Relaxed structures from a DFT study of the aqueous half-reaction [NiF2(H2O)4]⁺ + e⁻ ⇌ [NiF2(H2O)4]

They can include metastable forms and fragments. Learned potentials proposed many of the starting structures.

A dissolved species (2 F, 8 H, 1 Ni and 4 O atoms, charge +1, doublet), relaxed in B3LYP-D4 in a continuum of water:
15
pbc="F F F"
Ni 0.089 0.065 -0.04
F -0.262 -1.504 -0.814
F 0.428 1.632 0.739
O 1.445 -0.828 1.168
O -1.363 -0.281 1.316
O 1.553 0.417 -1.384
O -1.199 0.964 -1.314
H 1.381 -1.796 1.082
H -2.012 -0.924 0.977
H -1.98 0.408 -1.483
H 2.419 0.512 -0.949
H -1.87 0.525 1.519
H 1.269 -0.639 2.107
H 1.647 -0.343 -1.986
H -1.544 1.793 -0.937

A dissolved species (2 F, 8 H, 1 Ni and 4 O atoms, charge +1, doublet), relaxed in B3LYP-D4 in a continuum of water:
15
pbc="F F F"
Ni -0.084 0.071 -0.054
F 1.657 0.46 -0.064
F -1.823 -0.324 -0.034
O -0.475 1.769 -1.077
O 0.119 -0.91 -1.811
O -0.299 1.127 1.653
O 0.303 -1.64 0.947
H 0.36 2.223 -1.291
H -0.892 1.576 -1.936
H 1.061 -0.949 -2.058
H -0.167 -1.837 -1.736
H 0.498 1.069 2.211
H -1.027 0.778 2.198
H -0.376 -1.83 1.62
H 1.146 -1.584 1.431

A dissolved species (2 F, 8 H, 1 Ni and 4 O atoms, charge +1, quartet), relaxed in B3LYP-D4 in a continuum of water:
15
pbc="F F F"
Ni -0.009 -0.117 -0.02
F 1.651 0.645 0.16
F -1.706 -0.737 -0.337
O -0.681 1.736 -0.636
O 0.64 -1.959 0.579
O -0.465 0.296 1.938
O 0.508 -0.69 -1.934
H -0.157 2.457 -0.244
H -1.601 1.9 -0.363
H 1.095 -1.941 1.44
H 1.269 -2.357 -0.048
H -1.421 0.423 2.075
H -0.044 1.114 2.257
H 1.175 -0.1 -2.327
H -0.253 -0.67 -2.542

A dissolved species (2 F, 6 H, 1 Ni and 3 O atoms, charge +1, quartet), relaxed in B3LYP-D4 in a continuum of water:
12
pbc="F F F"
Ni -0.045 0.012 -0.302
F -0.111 -1.394 -1.415
F -0.259 1.669 -0.946
O 1.986 0.162 -0.514
O -2.051 -0.148 0.074
O 0.251 -0.317 1.566
H -2.549 0.633 -0.227
H 2.249 0.999 -0.937
H -0.474 -0.135 2.194
H 2.359 -0.543 -1.073
H 1.094 -0.029 1.965
H -2.451 -0.908 -0.386

A dissolved species (2 F, 8 H, 1 Ni and 4 O atoms, charge +1, quartet), relaxed in B3LYP-D4 in a continuum of water:
15
pbc="F F F"
Ni -0.082 0.094 -0.004
F 1.695 0.482 -0.249
F -1.796 -0.511 0.236
O -0.5 1.892 0.86
O -0.563 0.932 -1.816
O 0.377 -0.576 1.891
O 0.304 -1.705 -0.947
H -0.016 2.032 1.693
H -0.284 2.654 0.293
H -1.354 0.523 -2.212
H 0.146 0.817 -2.473
H 1.287 -0.916 1.954
H -0.198 -1.304 2.186
H -0.244 -2.429 -0.596
H 1.228 -1.985 -0.817

A dissolved species (2 F, 8 H, 1 Ni and 4 O atoms, charge +1, quartet), relaxed in B3LYP-D4 in a continuum of water:
15
pbc="F F F"
Ni 0.597 0.122 0.082
F 1.911 0.144 -1.183
F 1.459 0.576 1.626
O 1.004 -1.877 0.394
O -1.117 -0.16 1.22
O -0.788 -0.279 -1.403
O 0.211 2.127 -0.231
H 1.279 -2.335 -0.419
H 0.241 -2.378 0.731
H -0.945 0.058 2.153
H -1.847 0.423 0.945
H -1.041 -1.219 -1.42
H -0.426 -0.09 -2.286
H 0.02 2.599 0.597
H -0.558 2.289 -0.805

A dissolved species with 12 outer waters (2 F, 32 H, 1 Ni and 16 O atoms, charge +1, doublet), relaxed in B3LYP-D4 in a continuum of water:
51
pbc="F F F"
Ni 0.665 -1.075 -0.516
F 0.294 -2.71 -1.18
F 1.084 0.591 0.149
O 1.28 -1.956 1.06
O -1.2 -0.805 0.395
O 2.611 -1.208 -1.355
O 0.044 -0.361 -2.173
H 0.587 -2.652 1.29
H -1.801 -1.558 0.185
H -0.834 -0.798 -2.403
H 3.241 -0.505 -1.017
H -1.638 0.017 0.043
H 1.366 -1.343 1.851
H 3.012 -2.055 -1.106
H -0.107 0.63 -2.171
O -2.331 1.475 -0.491
H -2.421 2.013 0.335
H -1.647 1.912 -1.043
O -0.566 -3.804 1.492
H -1.001 -3.753 2.357
H -1.274 -3.616 0.838
O -2.362 2.784 1.906
H -2.99 2.39 2.531
H -1.478 2.432 2.171
O -2.605 -3.026 -0.369
H -2.546 -2.679 -1.29
H -3.551 -3.087 -0.167
O 2.158 2.683 -1.079
H 2.214 3.432 -0.465
H 1.797 1.937 -0.547
O 0.185 1.799 2.362
H 0.752 2.579 2.471
H 0.427 1.428 1.482
O 4.285 0.691 -0.508
H 3.803 1.508 -0.737
H 4.246 0.637 0.48
O -4.145 0.268 -2.105
H -3.573 0.805 -1.502
H -4.413 0.874 -2.813
O 1.668 -0.371 3.142
H 1.539 -0.749 4.025
H 1.078 0.42 3.081
O -0.314 2.281 -2.224
H 0.561 2.636 -1.935
H -0.494 2.662 -3.098
O -2.266 -1.561 -2.705
H -3.002 -0.897 -2.593
H -2.352 -1.911 -3.605
O 4.197 0.357 2.217
H 4.501 1.114 2.74
H 3.317 0.123 2.592
